Relaxed structures from a DFT study of an O vacancy in amorphous In-Ga oxide (In:Ga = 1:5)

They can include metastable forms and reference structures, such as a clean host or a free molecule. Learned potentials proposed many of the starting structures, and made any amorphous part.

A periodic cell (Ga60In12O107), relaxed in HSE06:
179
Lattice="12.9771 0 0 0 12.9771 0 0 0 12.9771" pbc="T T T"
O 4.159 4.4 0.047
Ga 7.93 1.985 0.092
Ga 2.65 8.19 0.11
O 12.344 9.988 0.109
O 11.949 2.398 0.238
O 6.448 3.102 0.248
O 11.236 5.286 0.227
Ga 11.42 7.209 0.184
Ga 8.3 9.318 0.156
Ga 12.835 4.07 0.445
In 10.842 11.375 0.447
O 2.163 12.749 0.649
O 1.549 3.12 0.664
Ga 4.981 5.913 0.667
O 8.389 5.669 0.75
Ga 2.494 4.828 0.882
O 3.268 6.641 0.882
O 5.038 12.197 0.865
O 9.427 2.737 1.013
O 9.977 8.04 0.954
O 4.048 1.701 1.101
Ga 9.794 4.543 1.171
In 7.335 12.049 1.198
O 7.463 8.134 1.397
O 1.947 9.273 1.496
O 8.975 10.577 1.51
Ga 10.952 1.65 1.604
O 12.634 7.653 1.575
O 4.733 9.438 1.646
Ga 5.641 2.324 1.798
Ga 0.041 9.539 1.849
O 7.129 1.148 1.862
Ga 2.53 2.311 1.947
O 10.808 12.828 1.974
Ga 8.908 6.99 2.054
O 12.857 4.653 2.252
O 5.615 6.342 2.321
Ga 5.925 8.231 2.332
O 0.315 11.423 2.396
Ga 1.799 12.415 2.39
O 3.125 4.001 2.545
Ga 3.244 9.691 2.702
Ga 4.848 12.341 2.707
Ga 0.045 6.406 2.83
O 9.72 5.361 2.868
O 11.308 10.114 2.927
O 6.369 3.527 2.996
O 6.448 11.468 3.014
Ga 9.523 9.732 3.103
O 3.238 11.485 3.135
O 1.779 1.139 3.209
O 11.432 2.264 3.241
O 1.858 6.284 3.273
Ga 11.754 11.909 3.43
O 4.865 0.936 3.59
O 9.059 8.008 3.642
Ga 5.912 5.125 3.729
In 7.647 2.02 3.933
O 0.751 8.714 4.027
O 6.233 8.575 4.081
In 12.41 3.871 4.154
Ga 2.678 4.83 4.167
O 3.571 8.639 4.173
O 12.2 6.013 4.455
Ga 2.104 7.595 4.545
Ga 10.181 1.712 4.627
O 7.373 5.927 4.601
O 8.809 10.648 4.566
Ga 7.147 11.463 4.706
O 10.844 12.931 4.734
O 1.419 3.572 4.777
O 4.42 5.133 4.795
In 9.275 4.988 4.89
Ga 7.652 7.746 4.875
Ga 1.643 1.726 5.019
O 12.826 11.464 5.024
O 7.311 0.256 5.205
Ga 12.963 9.693 5.345
Ga 4.918 1.109 5.418
O 10.79 3.472 5.424
Ga 4.944 9.074 5.439
O 5.989 2.574 5.483
O 5.866 10.668 5.723
O 2.345 6.328 5.848
O 0.123 1.286 5.926
O 3.116 1.38 6.008
Ga 11.761 6.854 6.037
O 11.516 8.69 5.997
O 8.383 3.7 6.239
Ga 11.841 12.484 6.261
O 8.106 8.523 6.432
O 10.157 6.054 6.501
O 5.461 7.677 6.582
O 3.657 9.962 6.585
In 9.318 10.126 6.566
O 9.802 1.324 6.655
In 4.362 5.96 6.75
O 5.005 0.034 6.923
Ga 8.128 0.566 6.863
Ga 6.764 3.251 6.962
O 0.864 9.706 7.003
Ga 10.02 3.09 7.2
O 10.988 11.021 7.175
Ga 4.79 11.242 7.308
O 12.845 6.455 7.427
O 8.176 11.796 7.35
Ga 0.098 1.65 7.75
Ga 1.602 6.08 7.717
O 5.754 4.589 7.753
Ga 2.477 9.302 7.768
Ga 3.39 0.826 7.863
O 7.299 1.777 8.025
O 3.043 4.822 7.95
O 12.343 12.947 8.005
O 11.827 2.983 8.077
In 6.86 8.347 8.15
In 12.078 9.498 8.115
O 2.653 7.517 8.19
Ga 9.802 6.072 8.344
O 1.777 1.765 8.493
O 8.106 6.65 8.534
O 5.861 10.303 8.514
O 3.333 12.083 8.621
O 4.542 2.005 8.704
O 9.267 4.019 8.655
O 10.745 7.947 8.829
Ga 7.414 11.164 8.899
O 8.481 9.675 8.997
Ga 4.065 3.738 9.079
In 6.755 5.422 9.448
O 11.151 5.535 9.575
O 5.723 7.258 9.553
O 0.318 8.628 9.597
O 2.893 9.554 9.558
Ga 11.858 3.854 9.71
O 0.959 6.134 9.741
Ga 11.846 12.435 9.713
Ga 12.227 7.032 9.775
In 6.306 1.416 9.866
O 11.683 10.599 10.031
Ga 2.075 7.843 10.068
O 7.378 12.489 10.137
Ga 2.906 11.252 10.239
Ga 1.607 2.131 10.347
O 5.559 3.916 10.297
O 12.87 0.97 10.379
Ga 9.013 3.505 10.431
O 10.345 0.241 10.514
In 9.87 9.05 10.459
O 0.43 3.598 10.635
O 2.928 3.57 10.579
O 10.704 3.009 10.897
O 8.217 5.109 10.94
O 3.21 6.547 10.904
Ga 1.806 5.034 10.97
O 1.179 11.248 11.045
O 7.939 2.187 11.1
Ga 4.807 7.437 11.085
Ga 8.862 12.411 11.224
Ga 0.077 9.669 11.312
O 2.325 0.816 11.404
O 11.553 7.86 11.433
O 5.06 1.397 11.559
Ga 11.525 1.454 11.595
O 4.05 11.585 11.641
O 8.395 8.115 11.67
O 1.411 8.399 11.801
O 9.474 10.698 11.85
Ga 5.059 3.21 11.957
Ga 7.87 6.428 12.167
O 5.988 6.524 12.249
O 4.223 8.829 12.158
Ga 0.969 12.725 12.165
O 12.128 12.823 12.536
Ga 3.852 0.309 12.589
O 1.097 5.364 12.677
Ga 4.992 10.444 12.838
O 6.835 10.482 12.799
O 8.563 0.195 12.867
